Relaxed surfaces of Hf3YN4 (R-3m)

Miller indices refer to the conventional cell with roughly a = 3.2 Å, c = 31.9 Å. A slab's termination, or an adsorbate's site, needn't be the most stable one. Unless it was free, the lattice is the bulk crystal's, which may come from another functional.

A (01-18) slab (15 Hf, 20 N and 5 Y atoms), relaxed in PBEsol:
40
Lattice="3.2287 0 0 0 12.9789 0 0 0 24.6552" pbc="T T F"
N 0 3.07 7.632
Y 1.614 4.916 7.683
N 0 12.929 7.743
Hf 1.614 1.554 7.831
N 0 6.69 7.755
N 0 9.791 7.763
Hf 1.614 8.213 7.947
Hf 1.614 11.35 7.939
N 1.614 1.525 9.925
Y 0 3.303 10.028
N 1.614 5.038 10.044
Hf 0 6.565 10.047
N 1.614 8.172 10.077
Hf 0 9.77 10.097
N 1.614 11.36 10.071
Hf 0 12.94 10.066
Y 1.614 1.67 12.328
Hf 1.614 4.972 12.332
N 0 6.569 12.296
Hf 1.614 8.16 12.328
Hf 1.614 11.347 12.323
N 0 12.885 12.276
N 0 3.434 12.379
N 0 9.751 12.359
Y 0 0.038 14.627
Hf 0 3.38 14.59
N 1.614 4.96 14.584
Hf 0 6.55 14.558
N 1.614 8.148 14.578
Hf 0 9.754 14.608
N 1.614 11.282 14.611
N 1.614 1.816 14.73
Hf 1.614 4.969 16.716
Hf 1.614 8.106 16.709
Hf 1.614 1.787 16.824
N 0 3.39 16.912
N 0 6.528 16.892
N 0 9.629 16.901
N 0 0.271 17.023
Y 1.614 11.403 16.972

A (0 1 -1 11) slab (36 Hf, 48 N and 12 Y atoms), relaxed in PBEsol:
96
Lattice="6.4575 0 0 1.6144 14.7638 0 0 0 27.3718" pbc="T T F"
Y 6.456 11.899 7.562
N 1.53 13.383 8.051
N 4.926 13.385 8.053
Hf 3.223 14.692 8.379
Hf 4.844 0.104 8.455
N 3.206 1.579 8.49
N 6.482 1.579 8.471
Hf 1.611 3.059 8.875
Hf 4.849 3.099 8.891
N 3.226 4.642 8.914
N 6.461 4.642 8.91
Hf 1.614 6.194 9.23
Hf 4.845 6.199 9.234
N 3.227 7.707 9.25
N 6.459 7.687 9.282
Y 1.622 9.48 9.492
Y 4.835 9.481 9.498
N 6.455 11.271 9.821
N 3.226 11.233 9.99
Hf 1.642 12.732 10.176
Hf 4.808 12.728 10.165
N 3.228 14.358 10.457
N 6.453 14.362 10.488
Hf 3.228 1.179 10.792
Hf 6.459 1.187 10.771
N 1.619 2.747 10.979
N 4.84 2.748 10.992
Hf 3.233 4.301 11.215
Hf 6.454 4.298 11.214
N 1.616 5.863 11.3
N 4.842 5.869 11.306
Y 3.229 7.615 11.65
Y 6.457 7.616 11.653
N 1.61 9.326 11.922
N 4.847 9.327 11.922
Hf 6.454 10.859 12.082
Hf 3.229 10.831 12.156
N 1.613 12.414 12.443
N 4.843 12.415 12.445
Hf 3.224 13.98 12.676
Hf 6.463 14.001 12.697
N 3.226 0.78 13.003
N 6.459 0.773 13.016
Hf 1.609 2.368 13.188
Hf 4.849 2.371 13.189
N 3.227 3.901 13.39
N 6.459 3.902 13.392
Y 1.615 5.643 13.687
Y 4.842 5.638 13.685
N 3.23 7.38 13.982
N 6.456 7.379 13.98
Hf 1.608 8.91 14.182
Hf 4.849 8.913 14.184
N 3.231 10.501 14.369
N 6.456 10.508 14.356
Hf 1.609 12.044 14.674
Hf 4.847 12.065 14.695
N 3.229 13.63 14.927
N 6.459 13.63 14.929
Hf 3.229 0.45 15.216
Hf 6.461 0.422 15.29
N 1.611 1.954 15.45
N 4.848 1.955 15.45
Y 3.229 3.666 15.722
Y 6.458 3.665 15.718
N 1.615 5.412 16.066
N 4.842 5.418 16.072
Hf 3.225 6.98 16.157
Hf 6.461 6.983 16.158
N 1.617 8.533 16.38
N 4.838 8.534 16.393
Hf 3.23 10.102 16.58
Hf 6.456 10.094 16.6
N 1.619 11.683 16.884
N 4.844 11.686 16.915
Hf 3.264 13.317 17.207
Hf 6.43 13.312 17.196
N 3.231 0.048 17.382
N 0.002 0.01 17.551
Y 1.622 1.8 17.874
Y 4.836 1.801 17.879
N 3.231 3.574 18.122
N 6.456 3.594 18.09
Hf 1.612 5.082 18.137
Hf 4.843 5.087 18.141
N 3.231 6.639 18.458
N 6.454 6.639 18.462
Hf 1.608 8.182 18.48
Hf 4.847 8.222 18.497
N 3.251 9.702 18.882
N 6.433 9.702 18.901
Hf 1.613 11.177 18.917
Hf 4.848 11.353 18.992
N 3.146 12.66 19.319
N 6.542 12.661 19.321
Y 1.615 14.146 19.81

A (01-15) slab (24 Hf, 32 N and 8 Y atoms), relaxed in PBEsol:
64
Lattice="6.4575 0 0 1.6144 11.6005 0 0 0 25.5424" pbc="T T F"
Y 4.849 2.56 7.44
N 3.337 1.042 7.934
N 6.354 1.04 7.931
Hf 3.23 11.339 8.374
Hf 6.458 11.202 8.452
N 4.818 9.71 8.649
N 1.643 9.715 8.652
Hf 3.234 8.249 9.129
Hf 6.455 8.215 9.147
N 1.621 6.685 9.284
N 4.837 6.707 9.325
Hf 3.213 5.175 9.641
Hf 6.473 5.162 9.629
N 4.845 3.599 9.68
N 1.614 3.7 9.943
Y 3.2 1.942 10.117
Y 6.487 1.939 10.119
N 1.614 0.141 10.423
N 4.845 0.119 10.465
Hf 1.611 10.222 10.928
Hf 4.847 10.223 10.926
N 3.226 8.664 11.192
N 6.46 8.671 11.204
Hf 1.61 7.112 11.568
Hf 4.849 7.123 11.58
N 3.238 5.536 11.719
N 6.447 5.526 11.704
Hf 4.842 3.97 12.122
Hf 1.614 3.987 12.169
N 3.227 2.472 12.43
N 6.458 2.471 12.433
Y 1.616 0.744 12.763
Y 4.841 0.747 12.78
N 1.614 10.62 13.109
N 4.845 10.619 13.112
Hf 3.229 9.121 13.421
Hf 6.458 9.104 13.373
N 1.625 7.565 13.838
N 4.834 7.556 13.823
Hf 3.223 5.968 13.963
Hf 6.462 5.979 13.974
N 1.612 4.42 14.338
N 4.846 4.428 14.35
Hf 3.225 2.868 14.616
Hf 6.461 2.869 14.615
N 4.843 1.35 15.12
N 1.612 1.372 15.077
Y 4.872 11.149 15.426
Y 1.584 11.152 15.424
N 6.457 9.391 15.599
Hf 1.599 7.929 15.913
Hf 4.859 7.916 15.901
N 3.227 9.492 15.863
N 3.235 6.384 16.217
N 6.451 6.406 16.258
Hf 4.838 4.842 16.414
Hf 1.616 4.876 16.396
N 3.254 3.381 16.894
N 6.429 3.376 16.89
Hf 1.614 1.889 17.091
Hf 4.842 1.752 17.168
N 3.121 0.449 17.609
N 0.104 0.451 17.611
Y 3.223 10.531 18.103

A (0001) slab (6 Hf, 8 N and 2 Y atoms), relaxed in PBEsol:
16
Lattice="3.2287 0 0 0 5.5923 0 0 0 25.9232" pbc="T T F"
Y 0 5.42 7.821
N 1.614 0.846 9.117
N 0 3.793 9.27
Hf 0 1.888 10.26
Hf 1.614 4.614 10.44
N 0 0.04 11.679
N 1.614 2.764 11.665
Hf 1.614 0.932 12.962
Hf 0 3.728 12.962
N 0 1.824 14.244
N 1.614 4.693 14.258
Hf 1.614 2.843 15.483
Hf 0 5.568 15.663
N 0 3.663 16.653
N 1.614 1.018 16.806
Y 0 2.036 18.102
